Relaxed crystal structures

CdHSI (Pmn21), relaxed in optB86b-vdW:
{"group": "Pmn2_1", "cell": {"a": 4.138, "b": 7.053, "c": 6.469}, "sites": [["Cd", "2a", 0, 0.2061, 0], ["H", "2a", 0, 0.7746, 0.1365], ["S", "2a", 0, 0.9191, 0.2779], ["I", "2a", 0, 0.5983, 0.7626]]}

Cd(OH)F (Pmn21), relaxed in optB86b-vdW:
{"group": "Pmn2_1", "cell": {"a": 3.485, "b": 4.767, "c": 5.599}, "sites": [["Cd", "2a", 0, 0.2267, 0], ["H", "2a", 0, 0.1928, 0.4695], ["O", "2a", 0, 0.0255, 0.3643], ["F", "2a", 0, 0.4839, 0.6471]]}

InO(OH) (Pmn21), relaxed in optB86b-vdW:
{"group": "Pmn2_1", "cell": {"a": 3.309, "b": 4.607, "c": 5.331}, "sites": [["In", "2a", 0, 0.2721, 0], ["H", "2a", 0, 0.1991, 0.4796], ["O", "2a", 0, 0.0173, 0.3629], ["O", "2a", 0, 0.4758, 0.6371]]}

AlO(OH) (Pmn21), relaxed in optB86b-vdW:
{"group": "Pmn2_1", "cell": {"a": 2.85, "b": 4.234, "c": 4.738}, "sites": [["Al", "2a", 0, 0.2736, 0], ["H", "2a", 0, 0.2002, 0.4843], ["O", "2a", 0, 0.0013, 0.3543], ["O", "2a", 0, 0.4973, 0.657]]}

GaO(OH) (Pmn21), relaxed in optB86b-vdW:
{"group": "Pmn2_1", "cell": {"a": 2.986, "b": 4.359, "c": 4.948}, "sites": [["Ga", "2a", 0, 0.276, 0], ["H", "2a", 0, 0.1946, 0.4834], ["O", "2a", 0, 0.0039, 0.3584], ["O", "2a", 0, 0.4903, 0.6501]]}

RhO(OH) (Pmn21), relaxed in optB86b-vdW:
{"group": "Pmn2_1", "cell": {"a": 3.105, "b": 4.303, "c": 4.95}, "sites": [["Rh", "2a", 0, 0.2553, 0], ["H", "2a", 0, 0.2259, 0.4901], ["O", "2a", 0, 0.0156, 0.3603], ["O", "2a", 0, 0.4816, 0.6376]]}

LaO(OH) (Pmn21), relaxed in optB86b-vdW:
{"group": "Pmn2_1", "cell": {"a": 3.921, "b": 6.018, "c": 4.436}, "sites": [["La", "2a", 0, 0.2008, 0], ["H", "2a", 0, 0.6675, 1.0772], ["O", "2a", 0, 0.5752, 0.2591], ["O", "2a", 0, 0.0406, 0.5023]]}

LaO(OH) (Pmn21), relaxed in r2SCAN:
{"group": "Pmn2_1", "cell": {"a": 3.946, "b": 6.037, "c": 4.438}, "sites": [["La", "2a", 0, 0.2002, 0], ["H", "2a", 0, 0.6637, 0.0825], ["O", "2a", 0, 0.5737, 0.2626], ["O", "2a", 0, 0.0392, 0.5028]]}

ScO(OH) (Pmn21), relaxed in optB86b-vdW:
{"group": "Pmn2_1", "cell": {"a": 3.19, "b": 4.61, "c": 5.148}, "sites": [["Sc", "2a", 0, 0.2805, 0], ["H", "2a", 0, 0.1826, 0.4778], ["O", "2a", 0, 0.0081, 0.3586], ["O", "2a", 0, 0.4897, 0.6503]]}

Zn(OH)Cl (Pmn21), relaxed in r2SCAN:
{"group": "Pmn2_1", "cell": {"a": 3.252, "b": 6.215, "c": 5.157}, "sites": [["Zn", "2a", 0, 0.1533, 0], ["H", "2a", 0, 0.7753, 0.1307], ["O", "2a", 0, 0.8992, 0.2474], ["Cl", "2a", 0, 0.6368, 0.7294]]}

Zn(OH)F (Pmn21), relaxed in r2SCAN:
{"group": "Pmn2_1", "cell": {"a": 3.093, "b": 5.089, "c": 4.577}, "sites": [["Zn", "2a", 0, 0.2257, 0], ["H", "2a", 0, 0.7661, 0.078], ["O", "2a", 0, 0.8891, 0.2417], ["F", "2a", 0, 0.5942, 0.7506]]}

Hg(OH)F (Pmn21), relaxed in optB86b-vdW:
{"group": "Pmn2_1", "cell": {"a": 3.638, "b": 5.751, "c": 4.826}, "sites": [["Hg", "2a", 0, 0.2305, 0], ["H", "2a", 0, 0.7664, 0.076], ["O", "2a", 0, 0.8736, 0.2395], ["F", "2a", 0, 0.6164, 0.7852]]}
